Relaxed structures from a DFT study of gaseous Al(OH); name: hydroxoaluminium

They can include metastable forms and fragments. An ion may have rearranged or come apart. Learned potentials proposed many of the starting structures.

The neutral form of Al(OH) (1 Al, 1 H and 1 O atoms, singlet), relaxed in ωB97X-D3(BJ):
3
pbc="F F F"
Al -0.147 1.296 0.6
O 0.025 -0.22 -0.1
H 0.122 -1.076 -0.5

The cation of Al(OH) (1 Al, 1 H and 1 O atoms, charge +1, doublet), relaxed in ωB97X-D3(BJ):
3
pbc="F F F"
Al -0.113 1.268 0.546
O 0.019 -0.199 -0.078
H 0.094 -1.069 -0.468
